Relaxed surfaces of Mg2HgS3 (Cmc21)

Miller indices refer to the conventional cell with roughly a = 12.2 Å, b = 7.0 Å, c = 6.6 Å. A slab's termination, or an adsorbate's site, needn't be the most stable one. Unless it was free, the lattice is the bulk crystal's, which may come from another functional.

A (110) slab (4 Hg, 8 Mg and 12 S atoms), relaxed in r2SCAN+rVV10:
24
Lattice="6.596 0 0 0 7.0059 0 0 0 24.4575" pbc="T T F"
S 4 3.922 7.09
S 0.883 6.644 7.051
Hg 6.274 4.602 7.576
Mg 3.098 6.055 7.608
S 4.214 0.544 9.133
Mg 0.078 0.676 9.09
Mg 3.345 2.833 9.147
S 0.899 2.956 9.248
S 0.801 6.408 11.085
S 4.22 3.943 11.168
Mg 0.074 4.072 11.244
Hg 3.381 6.363 11.293
Hg 0.083 0.643 13.165
Mg 3.372 2.934 13.214
S 0.922 3.063 13.289
S 4.099 0.598 13.372
S 4.197 4.05 15.21
Mg 0.047 4.173 15.311
S 0.916 6.461 15.324
Mg 3.376 6.329 15.368
Mg 6.396 0.951 16.849
Hg 2.976 2.404 16.881
S 4.181 0.362 17.406
S 0.702 3.084 17.367

A (100) slab (4 Hg, 8 Mg and 12 S atoms), relaxed in r2SCAN+rVV10 with the first 8 atoms held:
24
Lattice="6.596 0 0 0 7.0118 0 0 0 24.4075" pbc="T T F"
S 0.729 2.265 11.182
Hg 3.295 2.295 11.182
S 4.027 4.747 11.182
Hg 6.593 4.716 11.182
Mg 6.595 1.167 13.226
Mg 3.297 5.844 13.226
S 4.156 1.111 13.285
S 0.858 5.901 13.285
S 0.827 2.283 7.095
S 4.125 4.729 7.095
Mg 3.112 2.648 7.536
Mg 6.41 4.364 7.536
S 4.187 1.133 9.077
Mg 0.053 1.166 9.078
Mg 3.351 5.846 9.078
S 0.889 5.879 9.077
S 0.847 2.318 15.187
Mg 3.302 2.406 15.214
Mg 0.004 4.605 15.214
S 4.145 4.694 15.187
Hg 6.232 0.671 16.838
Hg 2.934 6.341 16.838
S 3.994 1.453 17.359
S 0.696 5.558 17.359

A (010) slab (6 Hg, 12 Mg and 18 S atoms), relaxed in r2SCAN+rVV10:
36
Lattice="6.596 0 0 0 12.1311 0 0 0 22.6163" pbc="T T F"
S 4.14 2.183 6.965
S 4.14 9.948 6.965
S 3.931 6.066 7.075
Mg 6.345 2.036 7.746
Mg 6.345 10.095 7.746
Hg 3.51 0 7.927
Hg 6.186 6.066 7.866
S 0.851 0 8.334
Mg 3.353 4.049 8.278
Mg 3.353 8.082 8.278
S 0.901 3.999 8.534
S 0.901 8.133 8.534
S 4.104 0 10.619
S 4.252 3.981 10.595
S 4.252 8.15 10.595
Hg 0.044 0 10.845
Mg 0.098 4.051 10.867
Mg 0.098 8.08 10.867
Mg 3.396 2.015 11.75
Mg 3.396 10.117 11.75
Hg 3.342 6.066 11.771
S 0.954 2.085 12.021
S 0.806 6.066 11.997
S 0.954 10.046 12.021
S 4.199 2.067 14.083
S 4.199 10.064 14.083
Mg 0.055 2.016 14.339
S 4.149 6.066 14.282
Mg 0.055 10.115 14.339
Hg 0.212 6.066 14.69
Hg 2.888 0 14.75
Mg 3.047 4.03 14.87
Mg 3.047 8.101 14.87
S 0.633 0 15.541
S 0.842 3.883 15.651
S 0.842 8.249 15.651

A (310) slab (6 Hg, 12 Mg and 18 S atoms), relaxed in r2SCAN+rVV10:
36
Lattice="6.596 0 0 0 12.1413 0 0 0 22.5755" pbc="T T F"
S 0.667 4.96 6.91
S 0.838 9.233 6.944
S 0.824 1.032 7.119
Mg 3.039 9.102 7.725
Mg 3.06 0.997 7.754
Hg 2.906 5.033 7.776
Hg 0.134 7.132 8.045
Mg 0.07 3.01 8.241
Mg 0.071 11.162 8.186
S 4.199 11.109 8.347
S 4.211 2.971 8.499
S 4.127 7.107 8.486
S 0.953 3.145 10.568
S 0.945 7.088 10.643
S 0.817 11.061 10.565
Mg 3.399 3.082 10.823
Mg 3.382 7.035 10.837
Hg 3.38 11.084 10.868
Hg 0.082 1.058 11.708
Mg 0.084 5.106 11.738
Mg 0.101 9.059 11.752
S 4.243 5.053 11.933
S 4.115 1.08 12.01
S 4.251 8.997 12.007
S 0.829 5.034 14.089
S 0.913 9.17 14.077
S 0.901 1.032 14.228
Mg 3.368 9.132 14.335
Mg 3.369 0.979 14.39
Hg 3.432 5.009 14.53
Hg 6.204 7.108 14.8
Mg 6.358 11.144 14.822
Mg 6.337 3.039 14.851
S 4.122 11.11 15.456
S 4.136 2.909 15.631
S 3.965 7.182 15.666

A (110) slab (6 Hg, 12 Mg and 18 S atoms), relaxed in r2SCAN+rVV10 with the first 12 atoms held:
36
Lattice="6.596 0 0 0 7.0059 0 0 0 30.5281" pbc="T T F"
Mg 3.297 2.94 13.231
S 4.027 0.621 13.303
Hg 6.593 0.606 13.277
S 0.858 3.019 13.25
S 4.156 4.131 15.173
Mg 6.595 4.108 15.252
Mg 3.297 6.407 15.276
S 0.858 6.384 15.355
S 0.729 2.888 17.225
S 4.156 0.49 17.278
Mg 6.595 0.569 17.297
Hg 3.295 2.903 17.251
S 3.919 3.936 7.091
S 0.802 6.667 7.062
Hg 6.191 4.625 7.566
Mg 3.021 6.073 7.593
S 4.136 0.566 9.114
Mg 0.003 0.687 9.113
Mg 3.263 2.853 9.153
S 0.818 2.971 9.234
S 0.7 6.423 11.12
S 4.142 3.957 11.18
Mg 6.595 4.08 11.232
Hg 3.267 6.361 11.236
Hg 6.565 4.154 19.292
Mg 3.297 6.435 19.296
S 0.844 6.558 19.348
S 3.998 4.091 19.408
S 4.116 0.538 21.294
Mg 6.561 0.656 21.375
Mg 3.301 2.822 21.416
S 0.838 2.943 21.415
Mg 6.319 4.442 22.935
Hg 2.893 5.89 22.962
S 0.621 6.578 23.437
S 4.1 3.848 23.466

A (100) slab (6 Hg, 12 Mg and 18 S atoms), relaxed in r2SCAN+rVV10 with the first 12 atoms held:
36
Lattice="6.596 0 0 0 7.0118 0 0 0 30.4731" pbc="T T F"
Mg 6.595 1.167 13.226
Mg 3.297 5.844 13.226
S 4.156 1.111 13.285
S 0.858 5.901 13.285
S 0.858 2.395 15.145
S 4.156 4.617 15.145
Mg 3.297 2.338 15.204
Mg 6.595 4.673 15.204
S 4.027 1.241 17.248
Hg 6.593 1.21 17.248
S 0.729 5.771 17.248
Hg 3.295 5.801 17.248
S 0.789 2.278 7.083
S 4.087 4.734 7.083
Mg 3.069 2.657 7.54
Mg 6.367 4.355 7.54
Mg 0.011 1.144 9.053
S 4.146 1.152 9.089
S 0.848 5.86 9.089
Mg 3.309 5.868 9.053
S 0.708 2.241 11.155
Hg 3.272 2.318 11.219
Hg 6.57 4.694 11.219
S 4.006 4.771 11.155
Mg 3.282 2.358 19.275
Mg 6.58 4.654 19.275
S 0.827 2.356 19.385
S 4.125 4.655 19.385
Mg 6.546 1.075 21.307
S 4.096 1.208 21.257
S 0.798 5.804 21.257
Mg 3.248 5.937 21.307
Hg 2.872 2.847 22.909
Hg 6.17 4.165 22.909
S 0.643 2.046 23.441
S 3.941 4.965 23.441
